Relaxed structures: I-42d CuInSe2(110) on Pm-3m SrTiO3(110)

1 cell of CuInSe2(110) on 2 of SrTiO3(110), with [1-1-1] along [1-11]; the film is strained by −4.6% and −5.0% in the plane and +4.9% along its normal. The learned potential PET-MAD placed the film on the substrate, for up to three pairs of terminations. DFT then relaxed up to 6 Å on each side of the interface, with the rest of the substrate held and the rest of the film rigid, and the same atoms of each slab alone.

The interface (11 Cu, 11 In, 42 O, 22 Se, 14 Sr and 14 Ti atoms), relaxed in r2SCAN+rVV10:
114
Lattice="3.902 5.5182 0 -3.902 5.5182 0 0 0 56" pbc="T T F"
O -1.948 4.438 6.87
O 1.954 4.438 6.87
O 0.002 2.602 7.776
O 0.002 8.12 7.776
Ti -1.95 3.034 7.899
Ti 1.952 3.034 7.899
Sr 0.001 0.075 7.952
Sr 0.002 5.593 7.952
O -1.95 6.721 9.189
O 1.952 6.721 9.189
O -1.952 3.964 9.449
O 1.951 3.964 9.449
Sr 0.001 2.793 10.723
O 0 5.502 10.684
Ti -1.949 5.583 10.676
Ti 1.953 5.583 10.676
Sr 0.001 8.312 10.723
O 0 11.02 10.684
O -1.951 4.139 12.069
O 1.951 4.139 12.069
O -1.951 6.898 12.069
O 1.951 6.898 12.069
Sr 0 0 13.449
Ti -1.951 2.759 13.449
O 0 2.759 13.449
Ti 1.951 2.759 13.449
Sr 0 5.518 13.449
O 0 8.277 13.449
O -1.951 4.139 14.828
O 1.951 4.139 14.828
O -1.951 6.898 14.828
O 1.951 6.898 14.828
O 0 0 16.208
Sr 0 2.759 16.208
Ti -1.951 5.518 16.208
O 0 5.518 16.208
Ti 1.951 5.518 16.208
Sr 0 8.277 16.208
O -1.951 4.139 17.587
O 1.951 4.139 17.587
O -1.951 6.898 17.587
O 1.951 6.898 17.587
Sr 0 0 18.967
Ti -1.951 2.759 18.967
O 0 2.759 18.967
Ti 1.951 2.759 18.967
Sr 0 5.518 18.967
O 0 8.277 18.967
O -1.955 4.178 20.287
O 1.952 4.183 20.281
O -1.955 6.949 20.451
O 1.954 6.943 20.451
Sr 0.009 2.766 21.64
Sr -0.004 8.289 21.64
O -0.002 5.49 21.715
Ti 1.958 5.515 21.742
O -0.005 11.001 21.734
Ti -1.938 5.543 21.75
O -1.937 3.875 22.903
O 1.94 3.872 22.89
O -1.948 6.519 23.369
O 1.946 6.527 23.384
O -0.005 2.581 24.32
O 0.007 8.121 24.281
Ti 1.946 8.28 24.292
Ti 1.954 2.808 24.366
Sr -0.006 5.381 24.615
Sr 0.003 10.904 24.586
O 1.959 4.126 25.597
O -1.97 4.018 25.685
Cu 2.009 3.004 27.237
Se 0.074 1.54 27.288
Se -0.143 6.91 27.337
In -2.083 2.99 27.533
Se 1.833 4.265 29.315
Cu 0.026 5.818 29.411
In -0.028 0.297 29.534
Se -1.827 4.338 29.699
Se 0.096 7.014 31.491
Cu -1.992 2.998 31.644
In 1.953 3.054 31.602
Se -0.128 1.547 31.8
Se -2.084 4.277 33.647
Cu -0.014 0.248 33.775
In -0.013 5.787 33.775
Se 2.057 4.276 33.904
Se 0.107 1.518 35.79
In -1.965 3.026 35.921
Cu 1.936 3.01 35.92
Se -0.135 7.036 36.049
Se 1.818 4.277 37.938
In -0.013 0.269 38.065
Cu -0.014 5.767 38.066
Se -1.845 4.276 38.195
Se 0.107 7.036 40.081
Cu -1.966 3.01 40.211
In 1.937 3.026 40.212
Se -0.135 1.518 40.34
Se -2.084 4.277 42.229
Cu -0.014 0.248 42.357
In -0.013 5.787 42.356
Se 2.057 4.276 42.486
Se 0.106 1.487 44.374
In -1.938 3.035 44.484
Cu 1.959 2.971 44.459
Se -0.092 7.015 44.677
Se 1.706 4.277 46.441
In -0.103 0.199 46.632
Se -1.814 4.35 46.7
Cu 0.009 6.003 46.912
Cu 1.903 8.027 48.094
In -1.795 7.973 48.191
Se -0.088 1.385 48.923
Se 0.205 6.853 49.125

The strained slab of I-42d CuInSe2(110) alone (11 Cu, 11 In and 22 Se atoms), relaxed in r2SCAN+rVV10:
44
Lattice="3.902 5.5182 0 -3.902 5.5182 0 0 0 35.84" pbc="T T F"
Se -0.243 6.861 6.84
Se 0.057 1.411 7.07
In 1.747 7.989 7.782
Cu -1.923 8.027 7.906
Cu -0.042 6.007 9.051
Se 1.786 4.355 9.291
In 0.075 0.215 9.36
Se -1.728 4.283 9.546
Se 0.069 7.01 11.306
Cu -1.988 2.979 11.524
In 1.916 3.034 11.507
Se -0.133 1.494 11.624
Se -2.084 4.279 13.505
Cu -0.014 0.25 13.634
In -0.013 5.789 13.633
Se 2.057 4.278 13.763
Se 0.107 1.52 15.649
In -1.965 3.027 15.78
Cu 1.936 3.012 15.779
Se -0.135 7.037 15.908
Se 1.818 4.279 17.796
In -0.013 0.27 17.924
Cu -0.014 5.768 17.925
Se -1.845 4.278 18.054
Se 0.107 7.038 19.94
Cu -1.966 3.012 20.07
In 1.937 3.028 20.07
Se -0.135 1.519 20.199
Se -2.084 4.279 22.087
Cu -0.014 0.25 22.216
In -0.013 5.789 22.215
Se 2.057 4.278 22.345
Se 0.105 1.488 24.233
In -1.938 3.037 24.342
Cu 1.958 2.973 24.317
Se -0.092 7.017 24.535
Se 1.706 4.279 26.3
In -0.103 0.201 26.491
Se -1.814 4.352 26.559
Cu 0.009 6.005 26.771
In -1.795 7.974 28.049
Cu 1.902 8.029 27.953
Se -0.088 1.386 28.781
Se 0.205 6.855 28.984
